Relaxed structures: I4/mmm In(101) on P6/mmm ScB2(11-20)

10 cells of In(101) on 5 of ScB2(11-20), with [3-1-3] along [1-10-2]; the film is strained by +1.3% and −0.5% in the plane and −0.5% along its normal. The learned potential PET-MAD placed the film on the substrate, for up to three pairs of terminations. DFT then relaxed up to 6 Å on each side of the interface, with the rest of the substrate held and the rest of the film rigid, and the same atoms of each slab alone.

The interface (B80In50Sc40), relaxed in r2SCAN+rVV10:
170
Lattice="-7.0591 5.4444 0 -3.5295 -10.8887 0 0 0 38.4" pbc="T T F"
Sc -3.526 -8.169 7.203
Sc -7.056 -2.724 7.203
Sc -3.526 -2.724 7.203
Sc -7.056 2.72 7.203
Sc -3.526 2.72 7.203
B -8.822 -6.255 7.437
B -5.292 -6.255 7.437
B -8.823 -4.637 7.434
B -5.294 -4.637 7.434
B -1.764 -4.637 7.434
B -8.822 -0.811 7.437
B -5.292 -0.811 7.437
B -1.763 -0.811 7.437
B -5.294 0.807 7.434
B -1.764 0.807 7.434
B -5.295 -9.05 8.809
B -5.294 -7.285 8.807
B -8.825 -3.606 8.809
B -5.295 -3.606 8.809
B -1.766 -3.606 8.809
B -8.823 -1.84 8.807
B -5.294 -1.84 8.807
B -1.764 -1.84 8.807
B -5.295 1.838 8.809
B -5.294 3.604 8.807
Sc -10.588 -5.444 8.88
Sc -7.058 -5.444 8.88
Sc -3.528 -5.444 8.88
Sc -7.058 0.001 8.88
Sc -3.528 0.001 8.88
Sc -7.058 -8.165 10.384
Sc -3.529 -8.165 10.384
B -8.823 -6.355 10.405
B -5.294 -6.355 10.405
B -8.824 -4.535 10.403
B -5.295 -4.535 10.403
B -1.765 -4.535 10.403
Sc -7.058 -2.721 10.384
Sc -3.529 -2.721 10.384
B -8.823 -0.91 10.405
B -5.294 -0.91 10.405
B -1.764 -0.91 10.405
B -5.295 0.91 10.403
B -1.765 0.91 10.403
Sc -7.058 2.724 10.384
B -5.294 -9.074 11.954
B -5.294 -7.259 11.954
Sc -7.059 -5.444 11.954
Sc -3.53 -5.444 11.954
B -8.824 -3.63 11.954
B -5.294 -3.63 11.954
B -1.765 -3.63 11.954
B -8.824 -1.815 11.954
B -5.294 -1.815 11.954
B -1.765 -1.815 11.954
Sc -7.059 0 11.954
Sc -3.53 0 11.954
Sc 0 0 11.954
B -5.294 1.815 11.954
B -5.294 3.63 11.954
Sc -3.53 -8.167 13.534
B -8.824 -6.349 13.519
B -5.294 -6.349 13.519
B -8.826 -4.541 13.518
B -5.295 -4.54 13.519
B -1.764 -4.541 13.519
Sc -7.058 -2.722 13.534
Sc -3.53 -2.722 13.534
B -8.822 -0.903 13.519
B -5.293 -0.903 13.521
B -1.765 -0.904 13.52
B -5.295 0.903 13.521
B -1.767 0.903 13.52
Sc -7.06 2.723 13.535
Sc -3.53 2.722 13.535
B -5.296 -9.076 15.082
B -5.296 -7.259 15.08
Sc -7.06 -5.443 15.088
Sc -3.528 -5.445 15.091
B -8.824 -3.631 15.079
B -5.293 -3.63 15.08
B -1.762 -3.631 15.081
B -8.823 -1.814 15.08
B -5.293 -1.814 15.083
B -1.765 -1.813 15.082
Sc -7.057 0 15.095
Sc -3.53 0 15.098
Sc -0.003 0 15.092
B -5.295 1.813 15.083
B -5.296 3.63 15.081
Sc -3.532 -8.164 16.644
Sc -7.059 -2.725 16.641
Sc -3.529 -2.722 16.646
Sc -7.06 2.722 16.644
Sc -3.533 2.72 16.644
B -8.826 -6.331 16.659
B -5.292 -6.329 16.658
B -8.826 -4.558 16.66
B -5.295 -4.557 16.659
B -1.763 -4.558 16.664
B -8.819 -0.888 16.662
B -5.291 -0.889 16.671
B -1.763 -0.886 16.669
B -5.298 0.885 16.674
B -1.769 0.89 16.67
B -5.292 -9.015 18.101
B -5.303 -7.299 18.092
B -8.821 -3.583 18.093
B -5.29 -3.589 18.097
B -1.767 -3.582 18.098
B -8.829 -1.865 18.099
B -5.305 -1.871 18.104
B -1.758 -1.867 18.1
B -5.298 1.869 18.101
B -5.296 3.584 18.093
Sc -7.072 -5.448 18.249
Sc -3.514 -5.448 18.254
Sc -7.054 -0.007 18.284
Sc -3.52 -0.008 18.295
Sc -0.01 0.002 18.282
In -3.53 -8.17 19.77
In -3.537 -2.758 19.769
In -7.075 -2.744 19.753
In -7.042 2.689 19.76
In -3.527 2.677 19.769
In -5.301 -5.557 20.638
In -8.766 -5.507 20.724
In -1.772 -5.36 20.789
In -5.25 -0.093 20.795
In -1.763 -0.137 20.828
In -4.396 -8.714 22.719
In -6.408 -2.594 22.712
In -3.993 2.897 22.825
In -7.174 3.469 22.793
In -3.191 -3.239 22.871
In -2.236 -6.667 23.421
In -3.462 -0.171 23.418
In -6.711 0.574 23.372
In -5.431 -5.621 23.497
In -8.699 -4.593 23.477
In -3.417 -10.316 25.942
In -4.123 -7.05 25.942
In -7.3 -5.961 25.942
In -1.652 -4.872 25.942
In -4.829 -3.783 25.942
In -8.005 -2.694 25.942
In -2.358 -1.605 25.942
In -5.535 -0.517 25.942
In -3.064 1.661 25.942
In -6.241 2.75 25.942
In -2.845 -8.489 28.555
In -6.022 -7.4 28.555
In -9.198 -6.311 28.555
In -3.551 -5.222 28.555
In -6.728 -4.133 28.555
In -1.081 -3.044 28.555
In -4.257 -1.955 28.555
In -7.434 -0.867 28.555
In -1.786 0.222 28.555
In -4.963 1.311 28.555
In -4.741 -8.826 31.25
In -2.271 -6.648 31.25
In -5.447 -5.56 31.25
In -8.624 -4.471 31.25
In -2.977 -3.382 31.25
In -6.153 -2.293 31.25
In -0.506 -1.204 31.25
In -3.682 -0.115 31.25
In -6.859 0.974 31.25
In -4.388 3.151 31.25

The strained slab of I4/mmm In(101) alone (In50), relaxed in r2SCAN+rVV10:
50
Lattice="-7.0591 5.4444 0 -3.5295 -10.8887 0 0 0 24" pbc="T T F"
In -5.931 -7.676 6.573
In -9.107 -6.586 6.574
In -3.458 -5.499 6.575
In -6.635 -4.409 6.575
In -9.813 -3.318 6.573
In -4.159 -2.233 6.575
In -7.337 -1.145 6.576
In -1.691 -0.054 6.572
In -4.867 1.034 6.576
In -8.042 2.12 6.576
In -4.629 -8.964 9.28
In -5.336 -5.7 9.281
In -8.513 -4.608 9.281
In -2.863 -3.523 9.283
In -6.038 -2.434 9.282
In -9.216 -1.343 9.282
In -3.568 -0.254 9.282
In -6.744 0.832 9.283
In -4.278 3.014 9.281
In -7.454 4.1 9.281
In -3.377 -10.412 11.988
In -4.083 -7.145 11.988
In -7.259 -6.057 11.988
In -1.612 -4.968 11.988
In -4.788 -3.879 11.988
In -7.965 -2.79 11.988
In -2.318 -1.701 11.988
In -5.494 -0.612 11.988
In -3.024 1.565 11.988
In -6.2 2.654 11.988
In -2.805 -8.584 14.601
In -5.982 -7.495 14.601
In -9.158 -6.407 14.601
In -3.511 -5.318 14.601
In -6.688 -4.229 14.601
In -1.04 -3.14 14.601
In -4.217 -2.051 14.601
In -7.393 -0.962 14.601
In -1.746 0.127 14.601
In -4.923 1.216 14.601
In -4.701 -8.922 17.297
In -2.23 -6.744 17.297
In -5.407 -5.655 17.297
In -8.583 -4.566 17.297
In -2.936 -3.478 17.297
In -6.113 -2.389 17.297
In -0.465 -1.3 17.297
In -3.642 -0.211 17.297
In -6.819 0.878 17.297
In -4.348 3.056 17.297
